Relaxed surfaces of BaSSeAs8La9 (Pmmm)

Miller indices refer to the conventional cell with roughly a = 8.7 Å, b = 4.4 Å, c = 30.9 Å. A slab's termination, or an adsorbate's site, needn't be the most stable one. Unless it was free, the lattice is the bulk crystal's, which may come from another functional.

A (001) slab with Ba2S2 beyond the crystal's formula (As16Ba4La18S4Se2), relaxed in r2SCAN+rVV10:
44
Lattice="4.3695 0 0 0 8.7421 0 0 0 46.7575" pbc="T T F"
Ba 0 0 7.879
Ba 0 4.371 7.89
S 2.185 2.169 8.054
S 2.185 6.573 8.054
Se 0 0 11.042
La 2.185 2.249 11.076
As 0 4.371 11.051
La 2.185 6.493 11.076
As 2.185 2.174 14.081
As 2.185 6.568 14.081
La 0 0 14.196
La 0 4.371 14.17
As 0 0 17.2
La 2.185 2.188 17.236
As 0 4.371 17.197
La 2.185 6.554 17.236
La 0 0 20.308
As 2.185 2.185 20.287
La 0 4.371 20.308
As 2.185 6.557 20.287
As 0 0 23.379
La 2.185 2.185 23.379
As 0 4.371 23.379
La 2.185 6.557 23.379
La 0 0 26.45
La 0 4.371 26.45
As 2.185 2.185 26.471
As 2.185 6.557 26.471
La 2.185 2.188 29.522
La 2.185 6.554 29.522
As 0 0 29.558
As 0 4.371 29.56
La 0 0 32.561
La 0 4.371 32.587
As 2.185 2.174 32.676
As 2.185 6.568 32.676
Se 0 0 35.716
La 2.185 2.249 35.682
As 0 4.371 35.707
La 2.185 6.493 35.682
S 2.185 2.169 38.703
S 2.185 6.573 38.703
Ba 0 0 38.878
Ba 0 4.371 38.867

A (001) slab with Ba2S4 beyond the crystal's formula (As32Ba6La36S8Se4), relaxed in r2SCAN+rVV10:
86
Lattice="8.7421 0 0 0 8.739 0 0 0 46.7575" pbc="T T F"
Ba 0 0 7.761
Ba 4.371 0 7.789
Ba 4.371 4.37 7.773
S 2.231 2.123 8.166
S 6.511 2.123 8.166
S 2.231 6.616 8.166
S 6.511 6.616 8.166
La 2.228 2.206 10.924
La 6.514 2.206 10.924
La 2.228 6.533 10.924
La 6.514 6.533 10.924
Se 0 0 11.048
As 4.371 0 11.083
Se 0 4.37 11.127
As 4.371 4.37 11.059
La 4.371 0 14.102
As 2.173 2.182 14.102
As 6.569 2.182 14.102
La 4.371 4.37 14.115
As 2.173 6.557 14.102
As 6.569 6.557 14.102
La 0 0 14.154
La 0 4.37 14.152
As 0 0 17.206
As 4.371 0 17.21
La 2.189 2.184 17.201
La 6.553 2.184 17.201
As 0 4.37 17.223
As 4.371 4.37 17.201
La 2.189 6.555 17.201
La 6.553 6.555 17.201
La 0 0 20.293
La 4.371 0 20.291
As 2.185 2.185 20.29
As 6.557 2.185 20.29
La 0 4.37 20.294
La 4.371 4.37 20.293
As 2.185 6.554 20.29
As 6.557 6.554 20.29
As 0 0 23.375
As 4.371 0 23.381
La 2.185 2.185 23.379
La 6.557 2.185 23.379
As 0 4.37 23.382
As 4.371 4.37 23.377
La 2.185 6.554 23.379
La 6.557 6.554 23.379
La 0 0 26.463
La 4.371 0 26.465
As 2.185 2.185 26.467
As 6.557 2.185 26.467
La 0 4.37 26.465
La 4.371 4.37 26.467
As 2.185 6.554 26.467
As 6.557 6.554 26.467
As 0 0 29.535
As 4.371 4.37 29.547
As 4.371 0 29.556
La 2.189 2.185 29.556
La 6.553 2.185 29.556
As 0 4.37 29.552
La 2.189 6.554 29.556
La 6.553 6.554 29.556
La 0 0 32.605
La 4.371 0 32.643
La 0 4.37 32.603
As 2.173 2.188 32.655
As 6.569 2.188 32.655
La 4.371 4.37 32.656
As 2.173 6.551 32.655
As 6.569 6.551 32.655
Se 0 0 35.631
As 4.371 0 35.698
Se 0 4.37 35.709
As 4.371 4.37 35.674
La 2.228 2.164 35.833
La 6.514 2.164 35.833
La 2.228 6.575 35.833
La 6.514 6.575 35.833
S 2.231 2.247 38.591
S 6.511 2.247 38.591
S 2.231 6.493 38.591
S 6.511 6.493 38.591
Ba 4.371 0 38.984
Ba 0 4.37 38.997
Ba 4.371 4.37 38.969

A (001) slab with As16Ba4La18S6 beyond the crystal's formula (As64Ba10La72S12Se6), relaxed in r2SCAN+rVV10:
164
Lattice="8.7421 0 0 0 8.739 0 0 0 77.7149" pbc="T T F"
Ba 4.371 0 7.832
Ba 0 4.37 7.824
Ba 4.371 4.37 7.808
S 2.225 2.24 8.224
S 6.517 2.24 8.224
S 2.225 6.499 8.224
S 6.517 6.499 8.224
La 2.282 2.215 10.988
La 6.46 2.215 10.988
La 2.282 6.524 10.988
La 6.46 6.524 10.988
As 4.371 0 11.072
Se 0 4.37 11.064
As 4.371 4.37 11.101
La 4.371 0 14.149
As 2.162 2.176 14.079
As 6.58 2.176 14.079
As 2.162 6.563 14.079
As 6.58 6.563 14.079
La 0 4.37 14.178
La 4.371 4.37 14.171
La 0 0 14.257
As 0 0 17.203
As 4.371 0 17.201
La 2.193 2.19 17.236
La 6.55 2.19 17.236
As 0 4.37 17.205
As 4.371 4.37 17.205
La 2.193 6.549 17.236
La 6.55 6.549 17.236
La 0 0 20.319
La 4.371 0 20.311
As 2.185 2.184 20.288
As 6.558 2.184 20.288
La 0 4.37 20.311
La 4.371 4.37 20.317
As 2.185 6.555 20.288
As 6.558 6.555 20.288
As 0 0 23.38
As 4.371 0 23.38
La 2.185 2.185 23.385
La 6.557 2.185 23.385
As 0 4.37 23.38
As 4.371 4.37 23.381
La 2.185 6.554 23.385
La 6.557 6.554 23.385
La 0 0 26.455
La 4.371 0 26.454
As 2.185 2.185 26.472
As 6.557 2.185 26.472
La 0 4.37 26.454
La 4.371 4.37 26.455
As 2.185 6.554 26.472
As 6.557 6.554 26.472
La 2.187 2.185 29.527
La 6.555 2.185 29.527
La 2.187 6.554 29.527
La 6.555 6.554 29.527
As 0 0 29.554
As 4.371 0 29.555
As 0 4.37 29.554
As 4.371 4.37 29.555
La 0 0 32.564
La 4.371 0 32.586
La 0 4.37 32.564
La 4.371 4.37 32.586
As 2.173 2.185 32.681
As 6.569 2.185 32.681
As 2.173 6.554 32.681
As 6.569 6.554 32.681
Se 0 0 35.671
As 4.371 0 35.663
La 2.251 2.185 35.69
La 6.491 2.185 35.69
Se 0 4.37 35.671
As 4.371 4.37 35.663
La 2.251 6.554 35.69
La 6.491 6.554 35.69
Ba 0 0 38.857
Ba 4.371 0 38.857
S 2.164 2.185 38.857
S 6.578 2.185 38.857
Ba 0 4.37 38.857
Ba 4.371 4.37 38.857
S 2.164 6.554 38.857
S 6.578 6.554 38.857
Se 0 0 42.044
La 2.251 2.185 42.025
La 6.491 2.185 42.025
Se 0 4.37 42.044
La 2.251 6.554 42.025
La 6.491 6.554 42.025
As 4.371 0 42.052
As 4.371 4.37 42.052
As 2.173 2.185 45.033
As 6.569 2.185 45.033
As 2.173 6.554 45.033
As 6.569 6.554 45.033
La 4.371 0 45.129
La 4.371 4.37 45.129
La 0 0 45.151
La 0 4.37 45.151
As 0 0 48.161
As 4.371 0 48.16
La 2.187 2.185 48.188
La 6.555 2.185 48.188
As 0 4.37 48.161
As 4.371 4.37 48.16
La 2.187 6.554 48.188
La 6.555 6.554 48.188
As 2.185 2.185 51.242
As 6.557 2.185 51.242
As 2.185 6.554 51.242
As 6.557 6.554 51.242
La 0 0 51.26
La 4.371 0 51.261
La 0 4.37 51.261
La 4.371 4.37 51.26
As 0 0 54.335
As 4.371 0 54.335
La 2.185 2.185 54.33
La 6.557 2.185 54.33
As 0 4.37 54.335
As 4.371 4.37 54.334
La 2.185 6.554 54.33
La 6.557 6.554 54.33
La 0 0 57.396
La 4.371 0 57.404
As 2.185 2.184 57.427
As 6.558 2.184 57.427
La 0 4.37 57.404
La 4.371 4.37 57.398
As 2.185 6.555 57.427
As 6.558 6.555 57.427
As 0 0 60.511
As 4.371 0 60.513
La 2.193 2.19 60.479
La 6.55 2.19 60.479
As 0 4.37 60.51
As 4.371 4.37 60.51
La 2.193 6.549 60.479
La 6.55 6.549 60.479
La 0 0 63.458
La 0 4.37 63.537
La 4.371 4.37 63.544
La 4.371 0 63.565
As 2.162 2.176 63.635
As 6.58 2.176 63.635
As 2.162 6.563 63.635
As 6.58 6.563 63.635
As 4.371 0 66.643
As 4.371 4.37 66.614
La 2.282 2.215 66.727
La 6.46 2.215 66.727
Se 0 4.37 66.651
La 2.282 6.524 66.727
La 6.46 6.524 66.727
S 2.225 2.24 69.491
S 6.517 2.24 69.491
S 2.225 6.499 69.491
S 6.517 6.499 69.491
Ba 4.371 0 69.883
Ba 0 4.37 69.891
Ba 4.371 4.37 69.907

A (001) slab with As16Ba4La18S4 beyond the crystal's formula (As32Ba6La36S6Se2), relaxed in r2SCAN+rVV10:
82
Lattice="4.3695 0 0 0 8.7421 0 0 0 77.7149" pbc="T T F"
Ba 0 4.371 7.897
Ba 0 0 8.092
S 2.185 2.177 8.132
S 2.185 6.566 8.132
La 2.185 2.281 11.091
As 0 4.371 11.069
La 2.185 6.461 11.091
As 2.185 2.169 14.076
As 2.185 6.574 14.076
La 0 0 14.175
La 0 4.371 14.181
As 0 0 17.159
La 2.185 2.189 17.228
As 0 4.371 17.194
La 2.185 6.553 17.228
La 0 0 20.292
As 2.185 2.184 20.274
La 0 4.371 20.299
As 2.185 6.559 20.274
As 0 0 23.363
La 2.185 2.185 23.367
As 0 4.371 23.368
La 2.185 6.557 23.367
La 0 0 26.438
La 0 4.371 26.439
As 2.185 2.185 26.46
As 2.185 6.557 26.46
As 0 0 29.543
La 2.185 2.187 29.515
As 0 4.371 29.546
La 2.185 6.555 29.515
La 0 0 32.556
La 0 4.371 32.579
As 2.185 2.173 32.674
As 2.185 6.569 32.674
Se 0 0 35.665
La 2.185 2.251 35.684
As 0 4.371 35.658
La 2.185 6.491 35.684
Ba 0 0 38.857
S 2.185 2.164 38.857
Ba 0 4.371 38.857
S 2.185 6.578 38.857
Se 0 0 42.05
La 2.185 2.251 42.031
La 2.185 6.491 42.031
As 0 4.371 42.057
As 2.185 2.173 45.041
As 2.185 6.569 45.041
La 0 4.371 45.136
La 0 0 45.159
As 0 0 48.171
La 2.185 2.187 48.199
As 0 4.371 48.169
La 2.185 6.555 48.199
La 0 0 51.277
As 2.185 2.185 51.255
La 0 4.371 51.276
As 2.185 6.557 51.255
La 2.185 2.185 54.348
As 0 4.371 54.347
La 2.185 6.557 54.348
As 0 0 54.352
La 0 0 57.423
As 2.185 2.184 57.44
La 0 4.371 57.416
As 2.185 6.559 57.44
La 2.185 2.189 60.487
As 0 4.371 60.521
La 2.185 6.553 60.487
As 0 0 60.556
La 0 0 63.54
La 0 4.371 63.534
As 2.185 2.169 63.639
As 2.185 6.574 63.639
La 2.185 2.281 66.624
As 0 4.371 66.646
La 2.185 6.461 66.624
Ba 0 0 69.623
S 2.185 2.177 69.583
S 2.185 6.566 69.583
Ba 0 4.371 69.818

A (001) slab with As16Ba6La18S6 beyond the crystal's formula (As64Ba12La72S12Se6), relaxed in r2SCAN+rVV10:
166
Lattice="8.7421 0 0 0 8.739 0 0 0 77.7149" pbc="T T F"
Ba 4.371 0 7.896
Ba 0 4.37 7.882
Ba 4.371 4.37 7.896
Ba 0 0 8.089
S 2.173 2.19 8.094
S 6.569 2.19 8.094
S 2.173 6.549 8.094
S 6.569 6.549 8.094
As 4.371 0 11.049
Se 0 4.37 11.04
La 2.263 2.202 11.085
La 6.479 2.202 11.085
As 4.371 4.37 11.073
La 2.263 6.537 11.085
La 6.479 6.537 11.085
As 2.171 2.183 14.081
As 6.571 2.183 14.081
As 2.171 6.556 14.081
As 6.571 6.556 14.081
La 0 0 14.174
La 4.371 0 14.169
La 0 4.37 14.194
La 4.371 4.37 14.189
As 0 0 17.165
As 4.371 0 17.194
La 2.187 2.185 17.235
La 6.555 2.185 17.235
As 0 4.37 17.196
As 4.371 4.37 17.2
La 2.187 6.554 17.235
La 6.555 6.554 17.235
La 0 0 20.298
La 4.371 0 20.303
As 2.184 2.184 20.282
As 6.558 2.184 20.282
La 0 4.37 20.303
La 4.371 4.37 20.306
As 2.184 6.555 20.282
As 6.558 6.555 20.282
As 0 0 23.37
As 4.371 0 23.374
La 2.185 2.185 23.374
La 6.557 2.185 23.374
As 0 4.37 23.374
As 4.371 4.37 23.375
La 2.185 6.554 23.374
La 6.557 6.554 23.374
La 0 0 26.444
La 4.371 0 26.444
La 0 4.37 26.445
La 4.371 4.37 26.445
As 2.185 2.185 26.467
As 6.557 2.185 26.467
As 2.185 6.554 26.467
As 6.557 6.554 26.467
As 0 0 29.548
La 2.187 2.185 29.521
La 6.555 2.185 29.521
As 0 4.37 29.549
La 2.187 6.554 29.521
La 6.555 6.554 29.521
As 4.371 0 29.55
As 4.371 4.37 29.55
La 0 0 32.559
La 4.371 0 32.582
La 0 4.37 32.56
La 4.371 4.37 32.582
As 2.174 2.185 32.677
As 6.569 2.185 32.677
As 2.174 6.554 32.677
As 6.569 6.554 32.677
Se 0 0 35.668
As 4.371 0 35.66
La 2.251 2.185 35.686
La 6.491 2.185 35.686
Se 0 4.37 35.668
As 4.371 4.37 35.66
La 2.251 6.554 35.686
La 6.491 6.554 35.686
Ba 0 0 38.857
Ba 4.371 0 38.857
S 2.164 2.185 38.857
S 6.578 2.185 38.857
Ba 0 4.37 38.857
Ba 4.371 4.37 38.857
S 2.164 6.554 38.857
S 6.578 6.554 38.857
Se 0 0 42.047
La 2.251 2.185 42.029
La 6.491 2.185 42.029
Se 0 4.37 42.047
La 2.251 6.554 42.029
La 6.491 6.554 42.029
As 4.371 0 42.055
As 4.371 4.37 42.055
As 2.174 2.185 45.038
As 6.569 2.185 45.038
As 2.174 6.554 45.038
As 6.569 6.554 45.038
La 4.371 0 45.133
La 4.371 4.37 45.133
La 0 0 45.155
La 0 4.37 45.155
As 0 0 48.167
As 4.371 0 48.165
La 2.187 2.185 48.194
La 6.555 2.185 48.194
As 0 4.37 48.166
As 4.371 4.37 48.165
La 2.187 6.554 48.194
La 6.555 6.554 48.194
As 2.185 2.185 51.248
As 6.557 2.185 51.248
As 2.185 6.554 51.248
As 6.557 6.554 51.248
La 0 0 51.271
La 4.371 0 51.27
La 0 4.37 51.27
La 4.371 4.37 51.27
As 0 0 54.345
As 4.371 0 54.341
La 2.185 2.185 54.341
La 6.557 2.185 54.341
As 0 4.37 54.341
As 4.371 4.37 54.34
La 2.185 6.554 54.341
La 6.557 6.554 54.341
La 0 0 57.417
La 4.371 0 57.411
As 2.184 2.184 57.433
As 6.558 2.184 57.433
La 0 4.37 57.412
La 4.371 4.37 57.409
As 2.184 6.555 57.433
As 6.558 6.555 57.433
As 0 0 60.55
As 4.371 0 60.521
La 2.187 2.185 60.48
La 6.555 2.185 60.48
As 0 4.37 60.519
As 4.371 4.37 60.515
La 2.187 6.554 60.48
La 6.555 6.554 60.48
La 0 0 63.541
La 4.371 0 63.546
La 0 4.37 63.521
La 4.371 4.37 63.526
As 2.171 2.183 63.634
As 6.571 2.183 63.634
As 2.171 6.556 63.634
As 6.571 6.556 63.634
La 2.263 2.202 66.629
La 6.479 2.202 66.629
As 4.371 4.37 66.642
La 2.263 6.537 66.629
La 6.479 6.537 66.629
As 4.371 0 66.666
Se 0 4.37 66.675
Ba 0 0 69.626
S 2.173 2.19 69.621
S 6.569 2.19 69.621
S 2.173 6.549 69.621
S 6.569 6.549 69.621
Ba 4.371 0 69.819
Ba 0 4.37 69.833
Ba 4.371 4.37 69.818
